Relaxed surfaces of YAgSn2 (P4/mmm)

Miller indices refer to the conventional cell with roughly a = 4.5 Å, c = 4.5 Å. A slab's termination, or an adsorbate's site, needn't be the most stable one. Unless it was free, the lattice is the bulk crystal's, which may come from another functional.

A (111) slab with H added as an adsorbate (3 Ag, 1 H, 6 Sn and 3 Y atoms), relaxed in RPBE with the first 8 atoms held:
13
Lattice="6.4792 0 0 3.0439 5.7196 0 0 0 20.6345" pbc="T T F"
Sn 3.351 0.097 6.251
Sn 1.66 2.913 6.251
Y 0.093 0.056 6.505
Ag 4.847 2.911 6.46
Ag 1.718 1.032 9.067
Sn 4.957 1.032 9.067
Sn 3.24 3.891 9.067
Y 6.479 3.891 9.067
Y 3.524 2.04 11.664
Ag 8.125 4.787 11.711
Sn 6.707 1.628 11.844
Sn 5.054 4.831 11.949
H 1.765 3.035 12.532

A (111) slab with H added as an adsorbate (3 Ag, 1 H, 6 Sn and 3 Y atoms), relaxed in RPBE with the first 8 atoms held:
13
Lattice="6.4792 0 0 3.0439 5.7196 0 0 0 20.6345" pbc="T T F"
Sn 3.351 0.097 6.251
Sn 1.66 2.913 6.251
Y 0.093 0.056 6.505
Ag 4.847 2.911 6.46
Ag 1.718 1.032 9.067
Sn 4.957 1.032 9.067
Sn 3.24 3.891 9.067
Y 6.479 3.891 9.067
Ag 8.1 4.925 11.625
Y 3.438 2.069 11.669
Sn 4.903 4.989 11.726
Sn 6.665 1.878 11.848
H 4.314 3.638 12.966

A (111) slab with H added as an adsorbate (3 Ag, 1 H, 6 Sn and 3 Y atoms), relaxed in RPBE with the first 8 atoms held:
13
Lattice="6.4792 0 0 3.0439 5.7196 0 0 0 20.6345" pbc="T T F"
Sn 3.351 0.097 6.251
Sn 1.66 2.913 6.251
Y 0.093 0.056 6.505
Ag 4.847 2.911 6.46
Ag 1.718 1.032 9.067
Sn 4.957 1.032 9.067
Sn 3.24 3.891 9.067
Y 6.479 3.891 9.067
Y 3.421 2.055 11.666
Ag 8.137 4.887 11.68
Sn 6.633 1.934 11.789
Sn 4.823 4.947 11.789
H 4.99 2.997 12.838

A (111) slab with CO added as an adsorbate (3 Ag, 1 C, 1 O, 6 Sn and 3 Y atoms), relaxed in RPBE with the first 8 atoms held:
14
Lattice="6.4792 0 0 3.0439 5.7196 0 0 0 20.6345" pbc="T T F"
Sn 3.351 0.097 6.251
Sn 1.66 2.913 6.251
Y 0.093 0.056 6.505
Ag 4.847 2.911 6.46
Ag 1.718 1.032 9.067
Sn 4.957 1.032 9.067
Sn 3.24 3.891 9.067
Y 6.479 3.891 9.067
Y 3.364 2.02 11.665
Ag 8.121 4.878 11.659
Sn 6.595 1.927 11.81
Sn 4.801 4.914 11.813
C 3.93 2.354 14.039
O 4.187 2.506 15.154

A (111) slab (3 Ag, 6 Sn and 3 Y atoms), relaxed in RPBE with the first 8 atoms held:
12
Lattice="6.4792 0 0 3.0439 5.7196 0 0 0 20.6345" pbc="T T F"
Sn 3.351 0.097 6.251
Sn 1.66 2.913 6.251
Y 0.093 0.056 6.505
Ag 4.847 2.911 6.46
Ag 1.718 1.032 9.067
Sn 4.957 1.032 9.067
Sn 3.24 3.891 9.067
Y 6.479 3.891 9.067
Y 3.325 1.997 11.619
Ag 8.119 4.876 11.66
Sn 6.541 1.951 11.847
Sn 4.797 4.856 11.848
